Relaxed structures from a DFT study of Ti on Ga's site at the threading edge (a-type) dislocation in GaN (P63mc)

They can include metastable forms and reference structures, such as a clean host or a free molecule. Learned potentials proposed many of the starting structures, and made any amorphous part.

The defect in the dipole's cell (Ga339N340Ti, charge +1), relaxed in r2SCAN:
680
Lattice="27.1054 0 -0.0001 1.511 27.6512 -0.0001 0 0 10.3674" pbc="T T T"
Ga 16.191 1.613 -0.001
Ga 19.523 1.555 0
Ga 22.864 1.606 0.001
Ga 26.251 1.756 0.001
Ga 2.558 1.936 0.001
Ga 4.123 4.735 0.001
Ga 7.867 4.752 0.001
Ga 19.524 7.014 0
Ga 22.721 7.036 0
Ga 17.975 9.807 0.003
Ga 21.075 9.774 0.005
Ga 14.911 9.942 0.001
Ga 24.166 9.852 0.005
Ga 27.197 10.043 0.004
Ga 11.895 10.127 0
Ga 19.52 12.545 0.008
Ga 22.579 12.569 0.009
Ga 16.496 12.691 0.003
Ga 25.592 12.762 0.007
Ga 13.499 12.891 0
Ga 1.446 13.055 0.002
Ga 10.526 13.121 -0.001
Ga 4.453 13.264 0
Ga 21.036 15.265 0.011
Ga 18.051 15.42 0.006
Ga 24.028 15.459 0.014
Ga 15.072 15.654 0.002
Ga 26.985 15.765 0.008
Ga 12.077 15.859 0.001
Ga 2.898 15.972 0.006
Ga 9.045 16.012 0.002
Ga 5.97 16.054 0.002
Ga 19.644 18.094 0.031
Ga 22.44 18.091 0.034
Ga 16.71 18.392 0.005
Ga 25.341 18.475 0.02
Ga 13.691 18.6 0.002
Ga 1.277 18.682 0.011
Ga 10.62 18.745 0.002
Ga 4.38 18.795 0.005
Ga 7.506 18.814 0.003
Ga 23.264 21.14 0.026
Ga 26.517 21.335 0.01
Ga 2.661 21.489 0.005
Ga 9.115 21.542 0
Ga 5.894 21.558 0.002
Ga 21.081 23.714 0.015
Ga 17.495 23.901 0.01
Ga 24.564 23.923 0.014
Ga 14.133 24.08 -0.001
Ga 27.957 24.104 0.006
Ga 4.2 24.244 0.002
Ga 10.805 24.228 -0.001
Ga 7.506 24.285 0
Ga 19.349 26.492 0.001
Ga 22.73 26.502 0.003
Ga 15.938 26.663 0.001
Ga 26.148 26.67 0.005
Ga 2.447 26.844 0.003
Ga 12.552 26.84 0
Ga 5.837 26.994 0
Ga 9.176 26.993 -0.001
N 17.978 9.817 1.948
N 21.078 9.782 1.949
N 24.17 9.861 1.948
N 14.907 9.955 1.948
N 11.879 10.144 1.945
N 27.211 10.055 1.946
N 3.036 10.376 1.925
N 8.944 10.417 1.924
N 5.989 10.649 1.9
N 19.527 12.564 1.942
N 22.573 12.586 1.943
N 16.504 12.706 1.944
N 25.582 12.777 1.946
N 13.51 12.915 1.945
N 1.436 13.068 1.941
N 10.534 13.135 1.938
N 4.438 13.293 1.931
N 7.527 13.314 1.93
N 21.036 15.301 1.931
N 18.048 15.431 1.937
N 24.022 15.475 1.945
N 15.084 15.683 1.945
N 26.974 15.784 1.949
N 12.088 15.879 1.943
N 2.886 15.991 1.943
N 9.058 16.031 1.941
N 5.97 16.069 1.941
N 19.571 18.116 1.935
N 22.488 18.13 1.939
N 16.691 18.434 1.938
N 13.685 18.62 1.943
N 4.384 18.802 1.949
N 7.511 18.821 1.947
N 10.623 18.757 1.945
N 18.601 21.147 1.853
N 15.498 21.297 1.945
N 19.523 1.53 1.965
N 16.195 1.586 1.965
N 22.859 1.574 1.966
N 12.821 1.743 1.964
N 26.252 1.726 1.966
N 2.561 1.909 1.968
N 9.424 1.923 1.967
N 5.997 2.086 1.974
N 17.883 4.278 1.96
N 21.166 4.264 1.96
N 24.474 4.335 1.962
N 14.589 4.37 1.961
N 0.732 4.495 1.964
N 11.245 4.533 1.963
N 4.169 4.706 1.972
N 7.82 4.724 1.972
N 19.525 7.01 1.955
N 22.734 7.032 1.956
N 16.324 7.074 1.955
N 25.956 7.145 1.956
N 13.122 7.211 1.955
N 2.094 7.36 1.953
N 9.894 7.411 1.953
N 5.213 7.795 1.951
N 6.782 7.805 1.951
N 25.365 18.498 1.955
N 1.286 18.696 1.951
N 23.471 21.173 1.953
N 26.583 21.342 1.96
N 12.318 21.447 1.951
N 2.681 21.484 1.957
N 9.115 21.537 1.953
N 5.9 21.551 1.955
N 21.036 23.641 1.982
N 17.517 23.88 1.967
N 24.562 23.9 1.977
N 14.139 24.059 1.96
N 27.959 24.082 1.966
N 4.2 24.223 1.963
N 10.81 24.21 1.96
N 7.509 24.268 1.961
N 19.353 26.458 1.971
N 22.718 26.46 1.973
N 15.944 26.633 1.965
N 26.143 26.636 1.969
N 2.444 26.814 1.966
N 12.557 26.812 1.963
N 5.833 26.967 1.967
N 9.182 26.967 1.966
Ga 19.931 19.939 2.503
Ga 22.158 19.952 2.537
Ga 17.852 0.678 2.591
Ga 21.196 0.677 2.593
Ga 14.473 0.829 2.592
Ga 24.589 0.826 2.595
Ga 0.891 1.002 2.595
Ga 11.085 1.004 2.593
Ga 4.31 1.171 2.592
Ga 7.681 1.173 2.591
Ga 16.219 3.439 2.591
Ga 19.522 3.382 2.592
Ga 22.833 3.425 2.593
Ga 12.882 3.588 2.591
Ga 26.188 3.566 2.594
Ga 2.485 3.751 2.597
Ga 9.5 3.768 2.596
Ga 5.996 3.966 2.597
Ga 17.91 6.123 2.593
Ga 21.137 6.108 2.593
Ga 14.687 6.216 2.591
Ga 24.376 6.177 2.593
Ga 0.531 6.332 2.592
Ga 11.45 6.376 2.59
Ga 3.82 6.531 2.593
Ga 8.175 6.552 2.593
Ga 19.521 8.848 2.596
Ga 16.402 8.915 2.596
Ga 22.651 8.868 2.597
Ga 25.759 8.98 2.598
Ga 13.324 9.055 2.595
Ga 1.702 9.185 2.598
Ga 10.291 9.244 2.596
Ga 4.612 9.552 2.59
Ga 7.379 9.568 2.588
Ga 17.98 11.647 2.597
Ga 21.059 11.607 2.599
Ga 24.133 11.69 2.599
Ga 14.944 11.796 2.595
Ga 27.154 11.894 2.596
Ga 11.945 11.994 2.592
Ga 3.009 12.196 2.594
Ga 8.973 12.238 2.591
Ga 5.989 12.404 2.592
Ga 19.512 14.375 2.599
Ga 22.576 14.397 2.601
Ga 16.497 14.534 2.594
Ga 25.586 14.604 2.6
Ga 13.52 14.76 2.592
Ga 1.441 14.896 2.597
Ga 10.527 14.966 2.591
Ga 4.448 15.096 2.596
Ga 7.507 15.117 2.594
Ga 21.04 17.087 2.598
Ga 18.052 17.24 2.595
Ga 24.022 17.286 2.608
Ga 15.12 17.524 2.592
Ga 26.944 17.616 2.602
Ga 12.11 17.714 2.591
Ga 2.865 17.811 2.598
Ga 5.953 17.889 2.594
Ga 9.05 17.854 2.593
Ga 16.973 20.249 2.577
Ga 25.095 20.311 2.607
Ga 13.853 20.449 2.585
Ga 1.124 20.518 2.596
Ga 4.311 20.628 2.593
Ga 7.504 20.649 2.591
Ga 10.689 20.586 2.588
Ga 19.175 22.935 2.573
Ga 22.923 22.934 2.608
Ga 15.757 23.12 2.586
Ga 26.327 23.158 2.595
Ga 2.567 23.312 2.593
Ga 12.43 23.279 2.587
Ga 5.866 23.384 2.591
Ga 9.144 23.372 2.589
Ga 21.037 25.557 2.592
Ga 17.601 25.725 2.591
Ga 24.479 25.736 2.597
Ga 14.205 25.898 2.59
Ga 27.891 25.914 2.595
Ga 4.17 26.064 2.593
Ga 7.507 26.112 2.591
Ga 10.836 26.053 2.59
N 17.914 6.126 4.546
N 21.129 6.113 4.547
N 14.712 6.215 4.544
N 24.35 6.182 4.546
N 0.448 6.323 4.542
N 11.536 6.362 4.541
N 3.562 6.489 4.522
N 8.439 6.508 4.521
N 19.518 8.843 4.541
N 16.405 8.905 4.539
N 22.644 8.864 4.541
N 13.342 9.04 4.537
N 25.742 8.969 4.538
N 1.663 9.166 4.533
N 10.334 9.221 4.532
N 4.54 9.537 4.502
N 7.454 9.553 4.501
N 17.97 11.632 4.536
N 21.057 11.596 4.538
N 24.14 11.675 4.537
N 14.939 11.781 4.536
N 27.158 11.881 4.537
N 11.943 11.976 4.535
N 3.004 12.191 4.525
N 8.979 12.232 4.523
N 5.99 12.37 4.512
N 19.501 14.351 4.53
N 22.588 14.373 4.533
N 16.493 14.526 4.533
N 25.591 14.598 4.538
N 13.516 14.744 4.536
N 1.445 14.888 4.536
N 10.522 14.956 4.532
N 4.454 15.081 4.53
N 7.5 15.102 4.529
N 21.041 17.015 4.512
N 18.08 17.242 4.522
N 23.99 17.291 4.536
N 15.146 17.516 4.536
N 26.921 17.611 4.545
N 12.119 17.706 4.538
N 2.857 17.805 4.541
N 9.049 17.846 4.537
N 5.949 17.884 4.538
N 17.136 20.252 4.53
N 13.906 20.449 4.545
N 4.294 20.633 4.548
N 10.704 20.588 4.545
N 7.503 20.654 4.546
N 19.206 22.937 4.545
N 17.849 0.695 4.559
N 21.198 0.697 4.56
N 14.474 0.849 4.555
N 24.586 0.852 4.558
N 0.888 1.029 4.559
N 11.088 1.026 4.557
N 4.314 1.204 4.563
N 7.677 1.203 4.562
N 19.521 3.395 4.553
N 22.83 3.442 4.554
N 16.22 3.453 4.552
N 12.891 3.601 4.552
N 26.178 3.584 4.554
N 2.471 3.765 4.561
N 9.515 3.778 4.56
N 5.997 4.025 4.573
N 20.243 19.86 4.583
N 21.808 19.871 4.577
N 24.933 20.305 4.563
N 28.178 20.52 4.554
N 22.862 22.954 4.577
N 15.783 23.128 4.554
N 26.299 23.17 4.563
N 2.556 23.329 4.557
N 12.44 23.291 4.552
N 5.863 23.399 4.553
N 9.146 23.385 4.551
N 21.034 25.575 4.568
N 17.606 25.74 4.557
N 24.47 25.755 4.564
N 14.21 25.917 4.555
N 27.884 25.939 4.56
N 4.171 26.09 4.558
N 7.507 26.133 4.556
N 10.835 26.076 4.556
Ga 4.886 7.713 5.086
Ga 7.112 7.728 5.086
Ga 16.19 1.614 5.182
Ga 19.523 1.556 5.183
Ga 22.864 1.605 5.184
Ga 12.82 1.77 5.182
Ga 26.251 1.756 5.185
Ga 2.558 1.935 5.184
Ga 9.427 1.946 5.183
Ga 5.996 2.121 5.181
Ga 17.883 4.293 5.182
Ga 21.164 4.281 5.182
Ga 14.593 4.385 5.179
Ga 24.468 4.354 5.181
Ga 0.713 4.509 5.179
Ga 11.264 4.544 5.177
Ga 4.123 4.735 5.185
Ga 7.867 4.752 5.184
Ga 19.524 7.013 5.183
Ga 22.721 7.036 5.183
Ga 16.335 7.075 5.181
Ga 25.912 7.146 5.181
Ga 13.168 7.208 5.178
Ga 1.947 7.351 5.181
Ga 10.043 7.399 5.179
Ga 17.975 9.806 5.187
Ga 21.075 9.772 5.188
Ga 14.911 9.942 5.185
Ga 24.167 9.85 5.189
Ga 27.196 10.044 5.187
Ga 11.895 10.128 5.183
Ga 3.014 10.374 5.18
Ga 8.969 10.414 5.178
Ga 5.991 10.573 5.167
Ga 19.52 12.541 5.191
Ga 22.581 12.564 5.193
Ga 16.495 12.689 5.186
Ga 25.591 12.763 5.19
Ga 13.5 12.893 5.184
Ga 1.446 13.056 5.186
Ga 10.526 13.121 5.183
Ga 4.453 13.264 5.184
Ga 7.514 13.284 5.183
Ga 21.039 15.252 5.197
Ga 18.05 15.415 5.191
Ga 24.022 15.463 5.195
Ga 15.076 15.659 5.184
Ga 26.983 15.766 5.192
Ga 12.078 15.861 5.185
Ga 2.897 15.972 5.189
Ga 9.046 16.013 5.185
Ga 5.969 16.054 5.186
Ga 19.643 18.081 5.182
Ga 22.419 18.11 5.205
Ga 16.728 18.411 5.184
Ga 25.332 18.477 5.203
Ga 13.696 18.603 5.185
Ga 1.274 18.683 5.194
Ga 10.621 18.746 5.186
Ga 4.379 18.795 5.189
Ga 7.506 18.815 5.186
Ga 18.83 21.126 5.159
Ga 23.215 21.134 5.207
Ga 15.566 21.289 5.175
Ga 26.506 21.335 5.192
Ga 12.335 21.448 5.181
Ga 2.657 21.489 5.188
Ga 9.116 21.542 5.184
Ga 5.893 21.557 5.186
Ga 21.042 23.702 5.186
Ga 17.52 23.903 5.179
Ga 24.555 23.919 5.196
Ga 14.138 24.08 5.182
Ga 27.954 24.103 5.189
Ga 4.2 24.244 5.186
Ga 10.806 24.228 5.183
Ga 7.506 24.285 5.184
Ga 19.348 26.496 5.183
Ga 22.726 26.498 5.186
Ga 15.939 26.665 5.184
Ga 26.146 26.669 5.189
Ga 2.446 26.844 5.187
Ga 12.552 26.84 5.183
Ga 5.836 26.994 5.184
Ga 9.176 26.993 5.183
N 19.523 1.53 7.148
N 16.195 1.586 7.149
N 12.821 1.744 7.148
N 26.251 1.725 7.15
N 17.883 4.278 7.144
N 21.166 4.264 7.144
N 24.474 4.335 7.145
N 14.589 4.37 7.144
N 0.731 4.494 7.148
N 11.245 4.533 7.147
N 19.525 7.01 7.139
N 22.734 7.032 7.139
N 16.324 7.074 7.138
N 25.956 7.145 7.14
N 13.122 7.212 7.139
N 2.094 7.36 7.137
N 9.894 7.411 7.136
N 5.213 7.795 7.135
N 6.781 7.805 7.135
N 17.978 9.817 7.132
N 21.078 9.781 7.132
N 24.17 9.861 7.132
N 14.908 9.955 7.132
N 11.879 10.144 7.128
N 27.211 10.054 7.129
N 3.036 10.376 7.109
N 8.944 10.417 7.107
N 5.989 10.649 7.084
N 19.526 12.564 7.126
N 22.573 12.586 7.128
N 16.504 12.707 7.128
N 25.582 12.777 7.129
N 13.51 12.915 7.128
N 1.436 13.068 7.125
N 10.534 13.135 7.122
N 4.438 13.293 7.115
N 7.527 13.314 7.114
N 21.036 15.299 7.119
N 18.048 15.434 7.124
N 24.022 15.473 7.127
N 15.083 15.683 7.127
N 26.973 15.784 7.133
N 12.088 15.879 7.126
N 2.886 15.991 7.127
N 9.058 16.031 7.124
N 5.97 16.069 7.125
N 19.57 18.113 7.105
N 22.486 18.127 7.121
N 16.69 18.436 7.122
N 25.363 18.497 7.138
N 13.683 18.62 7.127
N 1.285 18.696 7.134
N 4.383 18.802 7.132
N 7.51 18.821 7.131
N 10.622 18.757 7.129
N 18.577 21.163 7.11
N 23.449 21.164 7.142
N 15.49 21.298 7.129
N 26.579 21.342 7.142
N 12.315 21.447 7.134
N 2.679 21.484 7.14
N 9.114 21.537 7.137
N 5.899 21.551 7.139
N 17.516 23.885 7.149
N 14.138 24.061 7.143
N 27.957 24.081 7.15
N 4.2 24.223 7.147
N 10.809 24.21 7.144
N 7.508 24.268 7.145
N 15.943 26.635 7.149
N 12.557 26.813 7.147
N 22.859 1.573 7.15
N 2.561 1.909 7.152
N 9.424 1.923 7.151
N 5.997 2.086 7.158
N 4.169 4.706 7.156
N 7.82 4.724 7.156
N 21.025 23.634 7.168
N 24.558 23.896 7.16
N 19.353 26.459 7.155
N 22.716 26.458 7.156
N 26.142 26.635 7.153
N 2.444 26.813 7.15
N 5.833 26.967 7.151
N 9.182 26.967 7.15
Ga 19.933 19.95 7.552
Ga 22.16 19.927 7.741
Ga 19.165 22.938 7.747
Ga 17.852 0.677 7.775
Ga 21.196 0.676 7.776
Ga 14.473 0.829 7.775
Ga 24.589 0.826 7.778
Ga 0.891 1.002 7.779
Ga 11.085 1.005 7.776
Ga 4.31 1.171 7.776
Ga 7.681 1.173 7.774
Ga 16.219 3.439 7.775
Ga 19.522 3.382 7.776
Ga 22.833 3.424 7.776
Ga 12.882 3.588 7.775
Ga 26.188 3.566 7.777
Ga 2.485 3.751 7.781
Ga 9.5 3.768 7.779
Ga 5.996 3.966 7.781
Ga 17.91 6.123 7.777
Ga 21.137 6.108 7.777
Ga 14.687 6.216 7.775
Ga 24.375 6.177 7.777
Ga 0.531 6.332 7.776
Ga 11.45 6.376 7.774
Ga 3.82 6.531 7.776
Ga 8.175 6.552 7.776
Ga 19.521 8.848 7.78
Ga 16.402 8.915 7.78
Ga 22.651 8.868 7.781
Ga 25.759 8.98 7.782
Ga 13.324 9.055 7.779
Ga 1.702 9.185 7.782
Ga 10.291 9.244 7.779
Ga 4.612 9.552 7.774
Ga 7.379 9.568 7.772
Ga 17.979 11.646 7.781
Ga 21.058 11.607 7.782
Ga 24.133 11.69 7.783
Ga 14.944 11.796 7.778
Ga 27.154 11.894 7.78
Ga 11.945 11.994 7.775
Ga 3.009 12.196 7.777
Ga 8.973 12.238 7.775
Ga 5.989 12.404 7.775
Ga 19.511 14.374 7.782
Ga 22.577 14.397 7.785
Ga 16.497 14.535 7.777
Ga 25.586 14.603 7.782
Ga 13.52 14.76 7.774
Ga 1.441 14.896 7.78
Ga 10.527 14.965 7.775
Ga 4.448 15.096 7.779
Ga 7.507 15.117 7.777
Ga 21.035 17.087 7.774
Ga 18.052 17.245 7.775
Ga 24.022 17.283 7.786
Ga 15.12 17.523 7.771
Ga 26.943 17.617 7.785
Ga 12.109 17.714 7.774
Ga 2.864 17.812 7.781
Ga 5.953 17.889 7.778
Ga 9.05 17.854 7.776
Ga 16.964 20.25 7.753
Ga 25.091 20.311 7.783
Ga 1.122 20.518 7.778
Ga 13.849 20.45 7.766
Ga 4.31 20.628 7.776
Ga 7.503 20.649 7.774
Ga 10.687 20.587 7.771
Ga 22.919 22.933 7.787
Ga 15.757 23.121 7.762
Ga 26.326 23.158 7.778
Ga 2.567 23.312 7.776
Ga 12.429 23.279 7.77
Ga 5.866 23.384 7.775
Ga 9.143 23.372 7.773
Ga 21.035 25.553 7.771
Ga 17.599 25.725 7.771
Ga 24.478 25.734 7.779
Ga 14.204 25.898 7.773
Ga 27.89 25.914 7.779
Ga 4.17 26.063 7.776
Ga 7.507 26.112 7.775
Ga 10.836 26.053 7.774
N 17.849 0.691 9.743
N 21.198 0.698 9.743
N 14.475 0.846 9.739
N 24.587 0.853 9.741
N 0.888 1.029 9.743
N 11.088 1.026 9.74
N 4.314 1.204 9.746
N 7.677 1.203 9.745
N 19.521 3.394 9.737
N 22.83 3.442 9.737
N 16.22 3.451 9.736
N 12.892 3.6 9.736
N 26.178 3.585 9.738
N 2.471 3.765 9.745
N 9.515 3.778 9.744
N 17.914 6.126 9.73
N 21.129 6.114 9.73
N 14.712 6.215 9.728
N 24.349 6.182 9.729
N 0.448 6.323 9.726
N 11.536 6.362 9.724
N 3.562 6.489 9.706
N 8.439 6.508 9.705
N 19.518 8.844 9.725
N 16.405 8.906 9.723
N 22.644 8.864 9.725
N 13.343 9.04 9.721
N 25.741 8.97 9.722
N 1.663 9.166 9.717
N 10.334 9.22 9.716
N 4.54 9.537 9.685
N 7.454 9.553 9.685
N 17.971 11.635 9.72
N 21.057 11.599 9.721
N 24.138 11.678 9.721
N 14.94 11.782 9.72
N 27.159 11.88 9.72
N 11.942 11.975 9.719
N 3.005 12.191 9.708
N 8.979 12.232 9.707
N 5.99 12.369 9.696
N 19.502 14.358 9.714
N 22.584 14.382 9.717
N 16.495 14.53 9.716
N 25.593 14.595 9.721
N 13.514 14.742 9.719
N 1.446 14.887 9.719
N 10.522 14.955 9.716
N 4.454 15.081 9.713
N 7.5 15.101 9.712
N 21.033 17.044 9.695
N 18.089 17.258 9.706
N 24 17.285 9.716
N 15.137 17.508 9.716
N 26.926 17.609 9.728
N 12.116 17.705 9.721
N 2.859 17.804 9.724
N 9.048 17.846 9.721
N 5.95 17.883 9.722
N 17.118 20.236 9.725
N 24.952 20.303 9.74
N 13.898 20.446 9.728
N 28.184 20.519 9.736
N 4.296 20.633 9.732
N 10.702 20.587 9.728
N 7.503 20.654 9.729
N 19.213 22.907 9.746
N 15.777 23.121 9.735
N 26.303 23.169 9.747
N 2.558 23.33 9.74
N 12.438 23.29 9.735
N 5.864 23.4 9.736
N 9.145 23.385 9.735
N 21.038 25.574 9.75
N 17.608 25.728 9.742
N 24.472 25.756 9.746
N 14.21 25.916 9.739
N 27.885 25.94 9.743
N 4.172 26.09 9.742
N 7.507 26.133 9.74
N 10.835 26.076 9.74
N 5.997 4.025 9.757
N 21.854 19.867 9.772
N 22.872 22.951 9.758
N 20.389 19.977 9.9
Ga 4.886 7.713 10.27
Ga 7.112 7.728 10.27
Ti 18.875 21.067 10.289
Ga 12.82 1.769 10.366
Ga 9.427 1.946 10.366
Ga 5.996 2.121 10.364
Ga 17.883 4.293 10.365
Ga 21.164 4.281 10.366
Ga 14.594 4.385 10.363
Ga 24.468 4.355 10.365
Ga 0.713 4.51 10.363
Ga 11.264 4.544 10.36
Ga 16.335 7.075 10.365
Ga 25.912 7.146 10.365
Ga 13.168 7.208 10.362
Ga 1.947 7.351 10.364
Ga 10.043 7.399 10.363
Ga 3.014 10.373 10.364
Ga 8.969 10.413 10.362
Ga 5.991 10.572 10.351
Ga 7.514 13.284 10.366
Ga 15.548 21.287 10.364
Ga 12.33 21.447 10.366
